Relaxed surfaces of LaPd2Al2 (P4/nmm)

Miller indices refer to the conventional cell with roughly a = 4.4 Å, c = 10.0 Å. A slab's termination, or an adsorbate's site, needn't be the most stable one. Unless it was free, the lattice is the bulk crystal's, which may come from another functional.

A (001) slab (4 Al, 2 La and 4 Pd atoms), relaxed in r2SCAN with the first 6 atoms held:
10
Lattice="4.4242 0 0 0 4.4242 0 0 0 24.4348" pbc="T T F"
Al 3.318 3.318 6.7
Pd 3.318 1.106 7.754
Pd 1.106 3.318 7.754
Al 1.106 1.106 8.998
La 3.318 3.318 10.281
Pd 1.106 1.106 11.517
Al 3.318 1.106 12.844
Al 1.106 3.318 12.844
Pd 3.318 3.318 14.195
La 1.106 1.106 15.189

A (001) slab with H added as an adsorbate (8 Al, 1 H, 4 La and 8 Pd atoms), relaxed in r2SCAN with the first 12 atoms held:
21
Lattice="4.4242 4.4242 0 -4.4242 4.4242 0 0 0 24.4348" pbc="T T F"
Al -1.106 3.318 6.7
Al 3.318 3.318 6.7
Pd -1.106 1.106 7.754
Pd -3.318 3.318 7.754
Pd 1.106 3.318 7.754
Pd -1.106 5.53 7.754
Al 1.106 1.106 8.998
Al 1.106 5.53 8.998
La -1.106 3.318 10.281
La 3.318 3.318 10.281
Pd 1.106 1.106 11.517
Pd 1.106 5.53 11.517
Al 1.093 3.318 12.811
Al -1.1 5.547 12.845
Al 3.325 5.514 12.845
Al 1.052 7.742 12.875
Pd -1.127 3.318 14.159
Pd 3.273 3.318 14.269
La 1.133 1.171 15.202
La 1.133 5.466 15.202
H 2.691 3.318 15.918

A (001) slab with H added as an adsorbate (8 Al, 1 H, 4 La and 8 Pd atoms), relaxed in r2SCAN with the first 12 atoms held:
21
Lattice="4.4242 4.4242 0 -4.4242 4.4242 0 0 0 24.4348" pbc="T T F"
Al -1.106 3.318 6.7
Al 3.318 3.318 6.7
Pd -1.106 1.106 7.754
Pd -3.318 3.318 7.754
Pd 1.106 3.318 7.754
Pd -1.106 5.53 7.754
Al 1.106 1.106 8.998
Al 1.106 5.53 8.998
La -1.106 3.318 10.281
La 3.318 3.318 10.281
Pd 1.106 1.106 11.517
Pd 1.106 5.53 11.517
Al 1.11 3.32 12.828
Al -1.104 5.534 12.828
Al 3.321 5.496 12.858
Al 1.071 7.745 12.858
Pd -1.116 3.309 14.161
Pd 3.296 3.296 14.273
La 1.147 1.147 15.203
La 1.085 5.509 15.198
H 3.021 3.021 15.956
